Relaxed structures from a DFT study of these cases:
- a C dangling bond (backed by three C, a C on a Si site of the top layer) with N in place of the C near the interface of SiO2 on the polar faces of 4H-SiC (model 4)
- a C dangling bond (backed by three C, a C on a Si site of the top layer) near the interface of SiO2 on the polar faces of 4H-SiC (model 4)

They can include metastable forms and reference structures, such as a clean host or a free molecule. Learned potentials proposed many of the starting structures, and made any amorphous part.

A periodic cell (C91H7NO62Si118), relaxed in HSE06:
279
Lattice="11.0972 0 0 -0.4268 11.089 0 -0.2095 -0.4619 25.8273" pbc="T T T"
C 10.215 9.211 0.565
C 1.644 0.392 0.73
C 9.737 1.123 0.733
C 6.709 1.917 0.702
C 0.76 3.329 0.727
C 8.883 4.122 0.66
C 7.175 9.96 0.679
C 3.769 2.573 0.847
C 5.922 4.713 0.82
C 2.945 5.533 0.795
C -0.041 6.281 0.778
C 8.047 7.03 0.807
C 5.07 7.735 0.843
C 2.185 8.562 0.776
C 4.18 10.664 0.762
Si 6.317 0.15 1.268
Si 8.449 2.373 1.31
Si 1.682 6.79 1.323
Si 9.77 7.52 1.325
Si 0.804 9.744 1.325
Si 8.918 10.456 1.265
Si 3.349 0.84 1.393
Si 0.35 1.607 1.36
Si 2.478 3.816 1.371
Si 10.593 4.57 1.355
Si 7.626 5.304 1.39
Si 4.646 6.003 1.377
Si 6.771 8.239 1.395
Si 5.445 3.056 1.533
Si 3.842 8.97 1.533
C 6.353 0.127 3.204
C 0.365 1.598 3.246
C 8.472 2.35 3.221
C 10.604 4.558 3.247
C 1.664 6.791 3.233
C 9.766 7.524 3.23
C 0.796 9.724 3.226
C 8.913 10.46 3.189
C 3.356 0.845 3.279
C 2.491 3.812 3.267
C 7.626 5.293 3.276
C 4.658 6.016 3.276
C 6.778 8.257 3.277
C 5.479 3.059 3.364
C 3.811 8.985 3.364
Si 9.751 1.103 3.846
Si 1.643 0.361 3.874
Si 6.783 1.832 3.893
Si 3.76 2.573 3.919
Si 0.784 3.325 3.877
Si 8.906 4.061 3.882
Si 5.928 4.798 3.921
Si 2.934 5.542 3.873
Si -0.051 6.291 3.856
Si 8.064 7.025 3.882
Si 5.088 7.741 3.923
Si 2.077 8.498 3.894
Si 10.185 9.239 3.857
Si 7.205 9.985 3.855
Si 4.232 10.726 3.903
C 9.753 1.102 5.745
C -0.056 6.284 5.748
C 10.184 9.243 5.749
C 1.647 0.364 5.761
C 6.783 1.836 5.78
C 3.777 2.576 5.79
C 0.787 3.32 5.759
C 8.908 4.055 5.768
C 5.929 4.799 5.792
C 2.932 5.543 5.757
C 8.058 7.02 5.768
C 5.078 7.753 5.793
C 2.073 8.502 5.772
C 7.204 9.985 5.753
C 4.227 10.723 5.782
Si 8.058 0.608 6.407
Si 5.074 1.351 6.415
Si 2.067 2.094 6.396
Si 10.183 2.822 6.399
Si 7.208 3.562 6.413
Si 4.213 4.307 6.392
Si 1.222 5.047 6.378
Si 9.336 5.782 6.389
Si 6.351 6.523 6.413
Si 3.36 7.266 6.395
Si 0.365 8.009 6.39
Si 8.479 8.75 6.388
Si 5.503 9.487 6.409
Si 2.51 10.229 6.395
Si 10.608 10.967 6.385
C -0.06 -0.116 8.277
C 8.056 0.609 8.304
C 5.076 1.346 8.306
C 2.072 2.103 8.278
C 10.184 2.82 8.302
C 7.21 3.563 8.309
C 4.218 4.302 8.268
C 1.224 5.045 8.261
C 9.331 5.78 8.279
C 6.339 6.523 8.295
C 3.36 7.265 8.279
C 0.365 8.009 8.282
C 8.475 8.748 8.281
C 5.502 9.487 8.307
C 2.512 10.23 8.284
Si 1.655 0.382 8.888
Si 9.754 1.096 8.94
Si 6.781 1.841 8.94
Si 3.788 2.582 8.888
Si 0.793 3.333 8.914
Si 8.919 4.059 8.935
Si 5.918 4.793 8.908
Si 2.936 5.528 8.876
Si -0.055 6.27 8.884
Si 8.044 7.015 8.892
Si 5.062 7.763 8.92
Si 2.083 8.5 8.893
Si 10.181 9.253 8.895
Si 7.21 9.98 8.939
Si 4.217 10.71 8.937
C 2.942 5.513 10.74
C 1.66 0.395 10.755
C 9.747 1.092 10.848
C 6.781 1.842 10.835
C 3.793 2.576 10.754
C 0.792 3.34 10.809
C 8.924 4.064 10.839
C 5.91 4.787 10.789
C -0.049 6.268 10.755
C 8.038 7.013 10.76
C 5.057 7.766 10.814
C 2.083 8.495 10.769
C 10.187 9.258 10.773
C 7.21 9.982 10.841
C 4.215 10.705 10.841
Si 1.671 6.746 11.347
Si 9.764 7.512 11.322
Si 3.367 0.884 11.418
Si 0.368 1.608 11.408
Si 5.467 3.058 11.429
Si 2.528 3.785 11.399
Si 7.612 5.285 11.411
Si 4.626 6.027 11.391
Si 6.777 8.253 11.429
Si 0.814 9.759 11.353
Si 6.352 0.121 11.48
Si 8.482 2.346 11.489
Si 10.631 4.582 11.493
Si 3.761 8.979 11.48
Si 8.915 10.446 11.519
C 9.759 7.508 13.137
C 1.714 6.678 13.188
C 0.868 9.816 13.194
C 3.418 1.098 13.342
C 0.349 1.615 13.266
C 2.688 3.621 13.311
C 7.566 5.263 13.293
C 4.606 6.034 13.261
C 6.784 8.244 13.319
C 6.35 0.123 13.381
C 8.451 2.36 13.412
C 5.249 2.996 13.353
C 10.671 4.606 13.495
C 3.735 8.99 13.453
C 8.925 10.412 13.543
N 3.781 2.575 13.713
Si 8.103 7.011 13.813
Si 1.678 0.443 13.871
Si 5.801 4.767 13.894
Si 2.952 5.442 13.877
Si 0.014 6.478 13.923
Si 5.091 7.714 13.925
Si 1.912 8.423 13.913
Si 10.363 9.107 13.928
Si 9.777 1.108 13.999
Si 6.711 1.86 14.017
Si 0.882 3.274 13.967
Si 8.872 4.111 14.016
Si 4.191 10.778 13.977
Si 7.137 9.937 14.064
C 0.395 8.013 15.129
O 8.441 6.976 15.421
O 1.491 0.447 15.513
O 5.653 4.899 15.518
O 2.813 5.431 15.503
O 5.364 7.501 15.538
O 10.054 1.211 15.629
O 6.919 1.919 15.641
O 0.878 3.017 15.607
O 8.616 4.355 15.638
O 4.242 10.67 15.615
O 6.751 9.859 15.688
Si 0.466 1.538 16.172
H 0.403 8.073 16.21
Si 8.456 5.748 16.481
Si 5.604 6.204 16.496
Si 5.437 10.209 16.614
Si 2.894 5.487 17.112
Si 6.712 1.844 17.238
O 7.041 6.025 17.278
O 9.778 5.749 17.398
O 1.439 6.091 17.524
O 4.3 6.262 17.459
O 6.24 0.352 17.574
O 5.521 2.864 17.587
O 0.556 1.454 17.759
O 4.85 9.197 17.759
O 3.19 4.112 17.908
O 8.004 2.016 18.215
Si -0.025 6.211 18.227
O -0.347 7.768 18.559
Si 4.463 3.432 18.654
O 10.497 10.383 19.135
Si 0.233 0.875 19.225
Si 4.568 9.615 19.314
O 3.93 -0.268 19.482
O 3.75 2.283 19.488
O 0.04 5.249 19.547
Si -0.025 8.952 19.61
O 5.387 4.314 19.677
O 10.104 1.766 19.811
Si 8.485 1.961 19.776
O 1.574 9.004 19.757
O 5.949 9.976 20.013
O 1.582 0.944 20.119
Si 3.2 0.974 20.2
O 2.24 6.466 20.235
O 4.014 8.358 20.18
O 7.91 3.369 20.382
Si 2.518 8.018 20.62
O 7.934 0.755 20.725
Si 1.071 5.459 20.758
Si 6.436 3.892 20.851
O 8.247 9.281 20.953
O 10.563 8.488 21.076
Si 7.051 10.34 21.092
O 1.785 4.158 21.409
O 5.8 2.609 21.594
O 8.571 6.758 21.74
O 3.64 1.099 21.767
Si 9.151 8.265 21.805
O 6.551 5.144 21.864
O 0.379 6.184 22.028
O 2.137 8.207 22.199
Si 4.569 2.18 22.521
O 6.536 10.066 22.61
Si 7.484 6.107 22.753
O 3.783 3.531 22.938
Si 2.429 4.372 22.899
Si 1.376 7.023 23.02
O 2.59 5.95 23.301
O 6.629 7.377 23.381
O 9.198 8.571 23.409
Si 6.239 8.943 23.744
O 5.198 1.572 23.893
O 8.223 5.174 23.898
O 4.635 9.031 23.975
O 0.976 1.425 24.134
O 7.653 2.552 24.072
O 10.119 3.266 24.113
O 1.479 3.909 24.093
O -0.014 10.059 24.095
O 2.968 -0.344 24.17
O 0.334 7.469 24.176
Si 10.379 8.68 24.523
Si 8.648 3.738 24.594
Si 1.471 0.005 24.703
Si 0.468 2.845 24.708
Si 6.268 2.286 24.878
Si 3.462 9.625 24.902
O 7.03 9.45 25.067
O 5.746 3.841 25.248
O 2.45 8.334 25.234
H 9.537 0.674 25.462
H 2.767 5.08 25.532
H -0.25 5.809 25.511
H 7.799 6.561 25.544
H 3.629 2.121 25.583
H 4.799 7.284 25.579

A periodic cell (C91H7NO62Si118, charge -1, net moment 1 μB), relaxed in HSE06:
279
Lattice="11.0972 0 0 -0.4268 11.089 0 -0.2095 -0.4619 25.8273" pbc="T T T"
C 10.215 9.212 0.564
C 1.646 0.392 0.73
C 9.737 1.122 0.732
C 6.708 1.916 0.698
C 0.761 3.329 0.726
C 8.883 4.122 0.657
C 7.176 9.958 0.684
C 3.769 2.572 0.846
C 5.921 4.712 0.819
C 2.946 5.532 0.794
C -0.041 6.281 0.777
C 8.047 7.029 0.805
C 5.071 7.734 0.844
C 2.187 8.562 0.776
C 4.181 10.663 0.762
Si 6.318 0.148 1.271
Si 8.449 2.372 1.31
Si 1.682 6.789 1.326
Si 9.771 7.52 1.326
Si 0.806 9.744 1.327
Si 8.919 10.456 1.269
Si 3.35 0.839 1.397
Si 0.35 1.607 1.362
Si 2.479 3.816 1.374
Si 10.593 4.57 1.357
Si 7.626 5.303 1.391
Si 4.646 6.002 1.381
Si 6.772 8.237 1.4
Si 5.445 3.055 1.535
Si 3.843 8.969 1.536
C 6.354 0.126 3.204
C 0.366 1.598 3.245
C 8.472 2.349 3.219
C 10.604 4.558 3.245
C 1.665 6.79 3.233
C 9.767 7.524 3.228
C 0.797 9.724 3.225
C 8.914 10.459 3.189
C 3.358 0.845 3.279
C 2.492 3.812 3.267
C 7.626 5.293 3.275
C 4.659 6.015 3.276
C 6.779 8.255 3.278
C 5.48 3.058 3.363
C 3.813 8.985 3.364
Si 1.644 0.361 3.879
Si 9.752 1.102 3.85
Si 6.783 1.831 3.898
Si 3.761 2.572 3.925
Si 0.784 3.324 3.882
Si 8.905 4.061 3.885
Si 5.928 4.797 3.926
Si 2.934 5.541 3.878
Si -0.051 6.291 3.86
Si 8.065 7.023 3.886
Si 5.089 7.74 3.928
Si 2.078 8.498 3.898
Si 10.186 9.239 3.862
Si 7.207 9.984 3.86
Si 4.234 10.726 3.909
C 9.755 1.101 5.743
C -0.056 6.284 5.745
C 10.187 9.243 5.748
C 1.649 0.365 5.76
C 6.784 1.834 5.781
C 3.778 2.576 5.79
C 0.787 3.32 5.759
C 8.907 4.054 5.765
C 5.928 4.797 5.792
C 2.933 5.542 5.757
C 8.059 7.018 5.768
C 5.08 7.752 5.793
C 2.074 8.503 5.77
C 7.206 9.982 5.752
C 4.229 10.724 5.783
Si 8.061 0.606 6.413
Si 5.073 1.352 6.427
Si 2.069 2.095 6.406
Si 10.181 2.822 6.403
Si 7.208 3.561 6.42
Si 4.212 4.306 6.403
Si 1.221 5.047 6.383
Si 9.337 5.781 6.394
Si 6.352 6.52 6.42
Si 3.361 7.267 6.4
Si 0.367 8.008 6.395
Si 8.482 8.747 6.394
Si 5.506 9.485 6.414
Si 2.513 10.23 6.401
Si 10.612 10.967 6.393
C -0.051 -0.114 8.28
C 8.061 0.604 8.302
C 5.074 1.349 8.313
C 2.074 2.107 8.282
C 10.179 2.82 8.294
C 7.208 3.559 8.309
C 4.215 4.303 8.273
C 1.221 5.047 8.257
C 9.331 5.777 8.277
C 6.339 6.517 8.297
C 3.361 7.269 8.275
C 0.368 8.01 8.28
C 8.482 8.744 8.282
C 5.508 9.483 8.304
C 2.517 10.234 8.282
Si 1.665 0.387 8.903
Si 9.76 1.096 8.946
Si 6.785 1.835 8.947
Si 3.783 2.588 8.921
Si 0.786 3.335 8.919
Si 8.916 4.057 8.942
Si 5.913 4.784 8.922
Si 2.932 5.533 8.885
Si -0.055 6.27 8.892
Si 8.046 7.01 8.899
Si 5.063 7.758 8.926
Si 2.086 8.506 8.898
Si 10.189 9.254 8.903
Si 7.216 9.974 8.942
Si 4.224 10.709 8.943
C 2.932 5.528 10.73
C 1.679 0.405 10.768
C 9.758 1.09 10.846
C 6.791 1.829 10.832
C 3.778 2.593 10.788
C 0.773 3.344 10.788
C 8.916 4.064 10.838
C 5.903 4.772 10.799
C -0.054 6.273 10.755
C 8.038 7.005 10.762
C 5.061 7.755 10.812
C 2.085 8.51 10.764
C 10.199 9.262 10.775
C 7.224 9.969 10.836
C 4.232 10.697 10.835
Si 9.763 7.517 11.328
Si 3.399 0.886 11.437
Si 0.382 1.624 11.415
Si 5.47 3.032 11.449
Si 7.598 5.276 11.423
Si 4.611 6.012 11.396
Si 1.665 6.764 11.351
Si 6.778 8.242 11.43
Si 0.826 9.776 11.371
Si 6.37 0.105 11.48
Si 8.495 2.342 11.491
Si 2.479 3.825 11.461
Si 10.621 4.588 11.508
Si 3.767 8.97 11.48
Si 8.926 10.446 11.519
C 9.736 7.54 13.139
C 2.367 3.914 13.246
C 1.667 6.8 13.177
C 0.874 9.876 13.212
C 0.38 1.65 13.268
C 7.517 5.255 13.301
C 4.573 6.002 13.259
C 6.779 8.228 13.316
C 6.393 0.085 13.381
C 3.542 0.996 13.357
C 8.506 2.35 13.409
C 5.365 2.888 13.371
C 3.75 8.943 13.441
C 10.568 4.655 13.498
C 8.94 10.418 13.534
Si 2.856 5.511 13.845
Si 8.091 6.998 13.81
Si 1.741 0.506 13.88
Si 0.813 3.371 13.945
Si 5.752 4.715 13.902
Si -0.011 6.515 13.915
Si 5.087 7.671 13.912
Si 1.894 8.476 13.922
Si 10.367 9.137 13.923
Si 9.825 1.109 13.989
Si 6.806 1.813 14.009
N 4.149 2.23 13.956
Si 8.834 4.125 14.015
Si 4.243 10.684 13.968
Si 7.168 9.911 14.059
C 0.376 8.051 15.14
O 8.436 6.962 15.42
O 1.562 0.55 15.524
O 5.611 4.873 15.53
O 2.778 5.545 15.49
O 5.367 7.486 15.532
O 10.085 1.177 15.624
O 6.987 1.873 15.64
O 0.79 3.098 15.602
O 8.577 4.339 15.648
O 4.279 10.575 15.609
O 6.804 9.829 15.694
Si 0.479 1.599 16.154
H 0.354 8.113 16.221
Si 8.436 5.735 16.477
Si 5.584 6.188 16.489
Si 5.479 10.16 16.608
Si 2.885 5.499 17.084
Si 6.736 1.806 17.224
O 7.022 6.014 17.276
O 9.755 5.742 17.407
O 4.29 6.266 17.469
O 6.256 0.318 17.566
O 5.549 2.829 17.577
O 1.431 6.075 17.557
O 0.556 1.495 17.751
O 3.208 4.1 17.844
O 4.898 9.164 17.778
O 8.016 1.981 18.222
Si -0.043 6.206 18.223
Si 4.472 3.424 18.606
O -0.359 7.767 18.56
O 10.506 10.392 19.114
Si 0.242 0.888 19.201
Si 4.577 9.614 19.31
O 3.932 -0.269 19.454
O 3.751 2.291 19.464
O 5.389 4.307 19.645
O 0.014 5.262 19.562
Si -0.027 8.959 19.594
O 1.573 9.004 19.749
O 10.114 1.764 19.82
Si 8.495 1.954 19.777
O 5.934 10.001 20.043
O 1.59 0.945 20.102
Si 3.208 0.978 20.171
O 2.236 6.468 20.247
O 4.013 8.366 20.188
O 7.912 3.365 20.371
Si 2.515 8.023 20.617
O 7.95 0.759 20.748
Si 6.434 3.896 20.822
Si 1.057 5.468 20.758
O 8.235 9.274 20.952
O 10.562 8.508 21.068
Si 7.053 10.347 21.104
O 1.766 4.164 21.411
O 5.797 2.626 21.588
O 3.65 1.1 21.742
O 8.583 6.758 21.74
O 6.554 5.153 21.835
Si 9.155 8.27 21.8
O 0.372 6.195 22.034
O 2.135 8.216 22.198
Si 4.565 2.184 22.506
O 6.549 10.071 22.626
Si 7.486 6.104 22.739
O 3.766 3.526 22.932
Si 2.418 4.376 22.895
Si 1.377 7.032 23.019
O 2.588 5.953 23.297
O 6.632 7.374 23.373
O 9.203 8.576 23.404
Si 6.244 8.938 23.747
O 5.194 1.578 23.881
O 8.217 5.166 23.886
O 4.639 9.03 23.976
O 0.991 1.432 24.134
O 7.65 2.547 24.071
O 10.116 3.256 24.112
O 1.467 3.922 24.093
O -0.017 10.068 24.097
O 2.97 -0.348 24.169
O 0.337 7.479 24.178
Si 10.379 8.686 24.524
Si 8.645 3.733 24.591
Si 1.475 0.007 24.705
Si 0.468 2.847 24.709
Si 6.263 2.284 24.874
Si 3.466 9.623 24.903
O 7.035 9.437 25.072
O 5.744 3.84 25.245
O 2.454 8.332 25.234
H 9.538 0.672 25.461
H 2.768 5.079 25.532
H -0.25 5.808 25.51
H 7.798 6.561 25.542
H 3.628 2.12 25.582
H 4.801 7.282 25.58

A periodic cell (C91H7NO62Si118, charge -2), relaxed in HSE06:
279
Lattice="11.0972 0 0 -0.4268 11.089 0 -0.2095 -0.4619 25.8273" pbc="T T T"
C 10.215 9.211 0.563
C 1.646 0.392 0.728
C 9.737 1.121 0.73
C 6.707 1.915 0.694
C 0.761 3.329 0.724
C 8.883 4.122 0.655
C 7.176 9.957 0.685
C 3.769 2.572 0.844
C 5.921 4.712 0.817
C 2.945 5.532 0.792
C -0.041 6.28 0.775
C 8.047 7.029 0.803
C 5.071 7.734 0.842
C 2.187 8.561 0.774
C 4.181 10.663 0.759
Si 6.318 0.148 1.272
Si 8.448 2.372 1.311
Si 1.683 6.789 1.327
Si 9.771 7.519 1.328
Si 0.806 9.743 1.328
Si 8.919 10.455 1.271
Si 3.35 0.839 1.397
Si 0.35 1.607 1.363
Si 2.479 3.816 1.375
Si 10.593 4.57 1.358
Si 7.625 5.303 1.392
Si 4.646 6.002 1.381
Si 6.772 8.236 1.402
Si 5.445 3.055 1.534
Si 3.843 8.968 1.536
C 6.354 0.126 3.201
C 0.366 1.598 3.243
C 8.472 2.348 3.216
C 10.604 4.557 3.243
C 1.665 6.79 3.231
C 9.767 7.524 3.226
C 0.798 9.724 3.223
C 8.915 10.459 3.187
C 3.358 0.844 3.276
C 2.492 3.811 3.265
C 7.626 5.292 3.272
C 4.659 6.014 3.273
C 6.779 8.254 3.276
C 5.48 3.058 3.36
C 3.813 8.984 3.362
Si 1.645 0.361 3.882
Si 9.752 1.102 3.853
Si 6.784 1.831 3.901
Si 3.761 2.572 3.927
Si 0.784 3.324 3.885
Si 8.905 4.06 3.888
Si 5.928 4.796 3.928
Si 2.934 5.541 3.881
Si -0.051 6.291 3.863
Si 8.065 7.022 3.889
Si 5.089 7.739 3.93
Si 2.078 8.498 3.9
Si 10.187 9.238 3.865
Si 7.207 9.983 3.862
Si 4.234 10.726 3.911
C 9.756 1.101 5.741
C -0.056 6.283 5.744
C 10.188 9.243 5.746
C 7.207 9.982 5.748
C 1.65 0.365 5.758
C 6.785 1.834 5.777
C 3.778 2.576 5.787
C 0.787 3.32 5.757
C 8.907 4.054 5.763
C 5.929 4.796 5.79
C 2.933 5.542 5.755
C 8.059 7.017 5.765
C 5.08 7.751 5.79
C 2.075 8.503 5.768
C 4.23 10.723 5.78
Si 8.061 0.606 6.416
Si 5.074 1.352 6.431
Si 2.07 2.095 6.411
Si 10.181 2.821 6.408
Si 7.208 3.56 6.425
Si 4.212 4.306 6.407
Si 1.221 5.047 6.388
Si 9.337 5.779 6.399
Si 6.352 6.52 6.425
Si 3.361 7.267 6.404
Si 0.368 8.008 6.4
Si 8.484 8.746 6.396
Si 5.506 9.484 6.417
Si 2.513 10.23 6.406
Si 10.612 10.967 6.398
C -0.051 -0.114 8.28
C 8.062 0.603 8.297
C 5.075 1.349 8.309
C 2.074 2.107 8.28
C 10.179 2.819 8.293
C 7.208 3.558 8.307
C 4.215 4.302 8.272
C 1.221 5.046 8.257
C 9.331 5.775 8.277
C 6.34 6.517 8.295
C 3.361 7.269 8.273
C 0.37 8.009 8.28
C 8.485 8.741 8.276
C 5.509 9.482 8.3
C 2.518 10.235 8.28
Si 1.667 0.389 8.913
Si 3.785 2.586 8.931
Si 0.786 3.333 8.927
Si 5.913 4.784 8.929
Si 2.934 5.533 8.892
Si -0.055 6.268 8.899
Si 8.046 7.009 8.904
Si 5.063 7.76 8.932
Si 2.088 8.508 8.905
Si 10.191 9.254 8.908
Si 7.218 9.971 8.942
Si 9.759 1.096 8.955
Si 6.784 1.833 8.955
Si 8.915 4.054 8.952
Si 4.226 10.71 8.95
C 2.933 5.53 10.729
C 1.681 0.408 10.771
C 9.755 1.09 10.847
C 6.786 1.828 10.827
C 3.777 2.595 10.787
C 0.77 3.342 10.786
C 8.913 4.06 10.841
C 5.903 4.774 10.796
C -0.054 6.272 10.757
C 8.039 7.003 10.761
C 5.06 7.759 10.81
C 2.088 8.513 10.765
C 10.201 9.262 10.774
C 7.229 9.964 10.824
C 4.232 10.701 10.829
Si 9.764 7.518 11.331
Si 0.38 1.625 11.424
Si 7.596 5.274 11.428
Si 4.61 6.015 11.402
Si 1.666 6.766 11.355
Si 6.779 8.243 11.431
Si 0.83 9.781 11.377
Si 6.373 0.1 11.474
Si 3.403 0.893 11.465
Si 8.484 2.337 11.514
Si 5.465 3.037 11.468
Si 2.476 3.825 11.475
Si 10.62 4.586 11.519
Si 3.77 8.978 11.496
Si 8.926 10.446 11.522
C 9.733 7.546 13.139
C 2.332 3.943 13.236
C 1.66 6.819 13.177
C 0.875 9.89 13.213
C 0.367 1.657 13.273
C 7.508 5.257 13.302
C 4.564 6.017 13.26
C 6.78 8.224 13.314
C 6.407 0.063 13.351
C 3.544 0.975 13.357
C 8.487 2.334 13.424
C 5.393 2.917 13.351
C 3.759 8.952 13.449
C 10.546 4.66 13.502
C 8.943 10.417 13.53
Si 2.844 5.518 13.833
Si 8.088 6.994 13.805
Si 1.757 0.534 13.871
Si 0.802 3.383 13.939
Si 5.73 4.71 13.887
Si -0.014 6.521 13.914
Si 5.077 7.682 13.91
Si 1.905 8.494 13.919
Si 10.372 9.146 13.918
Si 9.81 1.117 13.989
Si 6.708 1.8 14.012
Si 8.811 4.107 14.012
Si 7.171 9.912 14.045
Si 4.252 10.739 13.969
N 4.435 1.98 14.096
C 0.377 8.061 15.139
O 8.433 6.963 15.419
O 1.569 0.564 15.52
O 5.602 4.875 15.522
O 2.768 5.56 15.486
O 5.368 7.493 15.534
O 10.084 1.166 15.628
O 7.001 1.871 15.64
O 0.773 3.11 15.603
O 4.274 10.528 15.608
O 8.569 4.335 15.652
O 6.816 9.831 15.689
Si 0.477 1.603 16.139
H 0.351 8.128 16.219
Si 8.428 5.732 16.468
Si 5.581 6.189 16.476
Si 5.483 10.148 16.593
Si 2.884 5.502 17.072
Si 6.728 1.793 17.207
O 7.017 6.013 17.274
O 9.745 5.745 17.41
O 4.289 6.263 17.467
O 6.245 0.307 17.563
O 5.553 2.825 17.589
O 1.432 6.077 17.565
O 0.558 1.498 17.744
O 3.203 4.103 17.842
O 4.915 9.154 17.784
O 8.005 1.963 18.223
Si -0.047 6.207 18.212
Si 4.469 3.427 18.597
O -0.363 7.767 18.564
O 10.504 10.395 19.114
Si 0.241 0.893 19.188
Si 4.58 9.622 19.301
O 3.929 -0.265 19.448
O 3.746 2.303 19.47
O 5.382 4.311 19.647
O 0.011 5.267 19.56
Si -0.029 8.962 19.59
O 10.113 1.765 19.816
Si 8.493 1.951 19.767
O 1.57 9.006 19.751
O 1.587 0.946 20.098
O 5.924 10.018 20.057
Si 3.205 0.983 20.162
O 4.014 8.378 20.191
O 2.241 6.471 20.253
O 7.911 3.365 20.365
Si 2.518 8.028 20.614
O 7.96 0.762 20.759
Si 6.433 3.896 20.811
Si 1.056 5.473 20.751
O 8.226 9.27 20.953
O 10.559 8.516 21.068
Si 7.053 10.354 21.107
O 1.76 4.167 21.408
O 5.8 2.626 21.585
O 3.648 1.102 21.737
O 8.585 6.758 21.74
O 6.557 5.151 21.831
Si 9.154 8.271 21.797
O 0.371 6.199 22.03
O 2.135 8.219 22.198
Si 4.565 2.187 22.497
O 6.555 10.075 22.633
Si 7.486 6.103 22.735
O 3.768 3.532 22.92
Si 2.417 4.377 22.889
Si 1.375 7.034 23.015
O 2.585 5.954 23.296
O 6.63 7.374 23.368
O 9.201 8.577 23.404
Si 6.245 8.938 23.747
O 5.192 1.583 23.876
O 8.217 5.166 23.884
O 4.639 9.031 23.974
O 0.985 1.429 24.133
O 7.651 2.548 24.07
O 10.117 3.261 24.11
O 1.473 3.915 24.09
O -0.016 10.066 24.095
O 2.969 -0.347 24.167
O 0.336 7.479 24.175
Si 10.378 8.685 24.523
Si 8.645 3.734 24.591
Si 1.474 0.006 24.705
Si 0.468 2.847 24.709
Si 6.261 2.286 24.872
Si 3.465 9.623 24.902
O 7.035 9.431 25.073
O 5.744 3.842 25.242
O 2.453 8.333 25.23
H 9.538 0.671 25.459
H 2.767 5.078 25.53
H -0.25 5.807 25.508
H 7.797 6.562 25.541
H 3.627 2.119 25.579
H 4.802 7.282 25.578
